Relaxed structures from a DFT study of these cases:
- aniline adsorbed on amorphous HfO2 with 6.7 F per nm²
- the reaction aniline → NHPh* + H* (by N-H scission) on amorphous HfO2 with 6.7 F per nm²
- the reaction F* + aniline → NHPh* + HF on amorphous HfO2 with 6.7 F per nm²

They can include metastable forms and reference structures, such as a clean host or a free molecule. Learned potentials proposed many of the starting structures, and made any amorphous part.

A slab (C6F7H12Hf28NO55), relaxed in r2SCAN+rVV10 with the first 49 atoms held:
109
Lattice="11.0452 0 0 -0.3012 10.8186 0 0 0 32.5" pbc="T T F"
H 3.936 6.808 6
O 4.146 7.474 6.655
H 0.503 1.544 7.021
H 2.618 3.776 7.006
O 1.034 0.885 7.479
O 1.971 3.436 7.627
H 6.892 8.544 7.691
O 1.544 9.102 7.87
O 9.528 8.735 8.066
Hf 3.057 7.979 8.209
H 4.377 10.627 8.22
O 2.018 6.307 8.3
O 4.565 9.685 8.312
O 6.901 8.256 8.61
Hf -0.088 9.996 8.558
O 10.165 4.413 8.75
Hf 2.333 1.742 8.914
O 4.261 1.958 8.916
Hf 1.026 4.792 8.981
H 6.879 6.044 8.958
O 9.872 0.572 9.287
O 6.962 5.309 9.578
O 7.57 2.533 9.751
Hf 8.725 8.243 9.782
O 1.72 0.124 9.932
Hf 5.617 9.168 10.042
O 1.548 3.061 10.13
Hf 8.717 4.309 10.109
O 3.958 7.954 10.117
Hf 5.618 2.347 10.356
O 9.403 6.454 10.39
O 10.53 9.066 10.431
O 5.564 0.263 10.567
Hf 8.797 1.012 10.78
O 7.66 9.826 10.836
O 0.983 5.385 10.872
O 5.046 4.194 10.951
O 6.887 7.56 10.973
O 9.74 2.813 11.216
Hf 6.206 5.764 11.69
O 1.466 8.172 11.661
Hf 0.732 10.249 11.7
Hf -0.152 6.857 11.828
Hf 0.517 3.438 11.92
O 7.726 4.499 11.956
O 4.279 2.08 12.061
O 6.846 1.814 12.203
Hf 3.387 7.977 12.179
O 5.192 9.052 12.168
O 9.907 0.157 12.294
O 0.938 1.446 12.335
O 4.216 6.122 12.323
O 2.771 10.166 12.55
Hf 5.178 0.31 12.631
O 10.307 5.039 12.598
Hf 4.05 3.999 12.818
O 9.445 8.106 12.794
Hf 7.401 8.679 12.752
O 2.117 3.711 13.086
O 6.884 6.829 13.406
O 6.701 10.455 13.503
Hf 7.441 3.135 13.641
O 0.439 9.899 13.741
O 5.724 4.277 13.925
O 0.453 6.849 13.91
Hf 10.753 1.051 13.992
O -0.065 3.141 14.212
O 3.022 8.113 14.237
O 8.822 1.724 14.312
O 4.39 0.122 14.502
Hf 10.272 5.147 14.58
O 3.179 5.17 14.651
Hf 10.137 8.571 14.748
Hf 2.227 10.06 14.741
O 8.334 4.655 14.789
O 7.94 8.737 14.831
O 6.498 1.828 15.048
O 3.945 2.815 15.002
O 1.569 1.224 15.084
Hf 1.872 3.297 15.084
Hf 7.898 0.09 15.173
F 5.283 6.58 15.423
Hf 7.42 6.574 15.398
Hf 1.971 6.795 15.371
O 9.617 10.499 15.396
O 9.49 6.806 15.558
O 0.838 5.024 15.784
O 1.04 8.566 15.859
Hf 4.893 1.295 16.034
Hf 4.583 4.68 15.999
F 6.042 10.544 16.477
F 6.553 4.977 16.576
F 3.07 10.779 16.697
F 2.745 3.754 16.932
F 3.314 6.234 16.921
H 7.689 3.222 17.036
F 7.244 7.459 17.106
N 5.042 3 17.547
C 7.437 2.421 17.715
H 9.435 1.657 17.802
C 8.411 1.527 18.141
C 6.103 2.279 18.147
H 4.206 2.925 18.123
C 8.099 0.488 19.018
C 5.814 1.247 19.061
H 8.56 10.603 19.328
H 4.793 1.124 19.411
C 6.8 0.369 19.491
H 6.239 10.39 20.174
